Relaxed structures: LiTl2TiCl6

Films of LiTl2TiCl6 with (10-10) faces were cut to different thicknesses. Each has the bulk's composition, and bare surfaces. Indices refer to the conventional cell of the ordered crystal (P-3m1). The in-plane lattice was held at the bulk's, and all atoms relaxed.

The (10-10) surface of LiTl2TiCl6 (P-3m1), 5.9 Å film, spin-polarized, relaxed in HSE06:
10
Lattice="7.1193 0 0 0 6.1208 0 0 0 16.9648" pbc="T T F"
Cl 3.56 1.651 6.575
Tl 0 1.727 6.903
Cl 1.816 4.496 7.511
Cl 5.303 4.496 7.511
Li 3.56 0 8.482
Ti 3.56 3.06 8.482
Cl 1.816 1.625 9.454
Cl 5.303 1.625 9.454
Tl 0 4.394 10.061
Cl 3.56 4.47 10.39

The (10-10) surface of LiTl2TiCl6 (P-3m1), 5.9 Å film, spin-polarized, relaxed in PBEsol:
10
Lattice="6.8663 0 0 0 5.9768 0 0 0 16.9648" pbc="T T F"
Cl 3.433 1.572 6.587
Tl 0 1.662 6.943
Cl 1.719 4.383 7.494
Cl 5.147 4.383 7.494
Li 3.433 0 8.482
Ti 3.433 2.988 8.482
Cl 1.719 1.594 9.471
Cl 5.147 1.594 9.471
Tl 0 4.315 10.021
Cl 3.433 4.405 10.378

The (10-10) surface of LiTl2TiCl6 (P-3m1), 5.9 Å film, spin-polarized, relaxed in r2SCAN:
10
Lattice="6.9946 0 0 0 5.994 0 0 0 16.9648" pbc="T T F"
Cl 3.497 1.604 6.563
Tl 0 1.61 6.916
Cl 1.755 4.423 7.496
Cl 5.239 4.423 7.496
Li 3.497 0 8.482
Ti 3.497 2.997 8.482
Cl 1.755 1.571 9.469
Cl 5.239 1.571 9.469
Tl 0 4.384 10.049
Cl 3.497 4.39 10.401

The (10-10) surface of LiTl2TiCl6 (P-3m1), 11.9 Å film, spin-polarized, relaxed in HSE06:
20
Lattice="7.1193 0 0 0 6.1208 0 0 0 22.9119" pbc="T T F"
Cl 3.56 1.423 6.441
Tl 0 1.621 6.837
Cl 1.823 4.259 7.437
Cl 5.296 4.259 7.437
Ti 3.56 2.823 8.348
Li 3.56 5.881 8.288
Cl 1.858 1.375 9.373
Cl 5.261 1.375 9.373
Cl 3.56 4.209 10.319
Tl 0 4.286 10.323
Tl 3.56 1.835 12.589
Cl 0 1.911 12.592
Cl 1.702 4.746 13.539
Cl 5.418 4.746 13.539
Li 0 0.24 14.624
Ti 0 3.298 14.564
Cl 1.736 1.861 15.475
Cl 5.383 1.861 15.475
Tl 3.56 4.5 16.075
Cl 0 4.698 16.471

The (10-10) surface of LiTl2TiCl6 (P-3m1), 11.9 Å film, spin-polarized, relaxed in PBEsol:
20
Lattice="6.8663 0 0 0 5.9768 0 0 0 22.9119" pbc="T T F"
Cl 3.433 1.346 6.546
Tl 0 1.492 6.966
Cl 1.712 4.153 7.516
Cl 5.154 4.153 7.516
Ti 3.433 2.769 8.432
Li 3.433 5.748 8.405
Cl 1.759 1.358 9.478
Cl 5.108 1.358 9.478
Tl 0 4.125 10.354
Cl 3.433 4.173 10.382
Cl 0 1.804 12.53
Tl 3.433 1.852 12.558
Cl 1.675 4.618 13.434
Cl 5.192 4.618 13.434
Li 0 0.228 14.507
Ti 0 3.208 14.48
Cl 1.721 1.823 15.395
Cl 5.145 1.823 15.395
Tl 3.433 4.485 15.946
Cl 0 4.631 16.366

The (10-10) surface of LiTl2TiCl6 (P-3m1), 11.9 Å film, spin-polarized, relaxed in r2SCAN:
20
Lattice="6.9946 0 0 0 5.994 0 0 0 22.9119" pbc="T T F"
Cl 3.497 1.398 6.485
Tl 0 1.487 6.907
Cl 1.753 4.209 7.476
Cl 5.241 4.209 7.476
Ti 3.497 2.795 8.394
Li 3.497 5.78 8.36
Cl 1.796 1.355 9.444
Cl 5.198 1.355 9.444
Cl 3.497 4.174 10.372
Tl 0 4.275 10.36
Cl 0 1.82 12.54
Tl 3.497 1.719 12.552
Cl 1.701 4.639 13.468
Cl 5.294 4.639 13.468
Ti 0 3.199 14.518
Li 0 0.214 14.552
Cl 1.744 1.785 15.436
Cl 5.251 1.785 15.436
Tl 3.497 4.507 16.005
Cl 0 4.596 16.426

The (10-10) surface of LiTl2TiCl6 (P-3m1), 17.8 Å film, spin-polarized, relaxed in HSE06:
30
Lattice="7.1193 0 0 0 6.1208 0 0 0 28.859" pbc="T T F"
Cl 3.56 1.564 6.357
Tl 0 1.755 6.754
Cl 1.822 4.402 7.359
Cl 5.297 4.402 7.359
Li 3.56 6.019 8.201
Ti 3.56 2.97 8.261
Cl 1.861 1.518 9.288
Cl 5.258 1.518 9.288
Cl 3.56 4.346 10.242
Tl 0 4.274 10.309
Tl 3.56 1.893 12.443
Cl 0 1.661 12.476
Cl 1.697 4.495 13.45
Cl 5.423 4.495 13.45
Li 0 0 14.43
Ti 0 3.06 14.43
Cl 1.697 1.626 15.409
Cl 5.423 1.626 15.409
Tl 3.56 4.228 16.416
Cl 0 4.46 16.383
Tl 0 1.847 18.55
Cl 3.56 1.774 18.617
Cl 1.861 4.603 19.571
Cl 5.258 4.603 19.571
Ti 3.56 3.151 20.598
Li 3.56 0.102 20.658
Cl 1.822 1.719 21.5
Cl 5.297 1.719 21.5
Tl 0 4.366 22.105
Cl 3.56 4.557 22.502

The (10-10) surface of LiTl2TiCl6 (P-3m1), 17.8 Å film, spin-polarized, relaxed in PBEsol:
30
Lattice="6.8663 0 0 0 5.9768 0 0 0 28.859" pbc="T T F"
Cl 3.433 1.483 6.541
Tl 0 1.631 6.958
Cl 1.709 4.286 7.525
Cl 5.157 4.286 7.525
Ti 3.433 2.906 8.428
Li 3.433 5.876 8.397
Cl 1.762 1.484 9.467
Cl 5.104 1.484 9.467
Tl 0 4.122 10.449
Cl 3.433 4.291 10.39
Cl 0 1.584 12.49
Tl 3.433 1.828 12.49
Cl 1.683 4.392 13.456
Cl 5.183 4.392 13.456
Li 0 0 14.43
Ti 0 2.988 14.43
Cl 1.683 1.585 15.403
Cl 5.183 1.585 15.403
Tl 3.433 4.149 16.369
Cl 0 4.393 16.369
Tl 0 1.855 18.41
Cl 3.433 1.686 18.469
Cl 1.762 4.493 19.392
Cl 5.104 4.493 19.392
Ti 3.433 3.071 20.431
Li 3.433 0.101 20.462
Cl 1.709 1.691 21.334
Cl 5.157 1.691 21.334
Tl 0 4.346 21.901
Cl 3.433 4.494 22.318

The (10-10) surface of LiTl2TiCl6 (P-3m1), 17.8 Å film, spin-polarized, relaxed in r2SCAN:
30
Lattice="6.9946 0 0 0 5.994 0 0 0 28.859" pbc="T T F"
Cl 3.497 1.515 6.435
Tl 0 1.588 6.856
Cl 1.75 4.325 7.434
Cl 5.244 4.325 7.434
Ti 3.497 2.914 8.343
Li 3.497 5.893 8.309
Cl 1.797 1.47 9.391
Cl 5.197 1.47 9.391
Cl 3.497 4.283 10.329
Tl 0 4.255 10.356
Cl 0 1.606 12.47
Tl 3.497 1.736 12.48
Cl 1.707 4.417 13.444
Cl 5.288 4.417 13.444
Li 0 0 14.43
Ti 0 2.997 14.43
Cl 1.707 1.577 15.415
Cl 5.288 1.577 15.415
Tl 3.497 4.258 16.379
Cl 0 4.388 16.389
Tl 0 1.739 18.503
Cl 3.497 1.711 18.53
Cl 1.797 4.524 19.468
Cl 5.197 4.524 19.468
Ti 3.497 3.08 20.516
Li 3.497 0.101 20.55
Cl 1.75 1.669 21.425
Cl 5.244 1.669 21.425
Tl 0 4.406 22.003
Cl 3.497 4.479 22.424
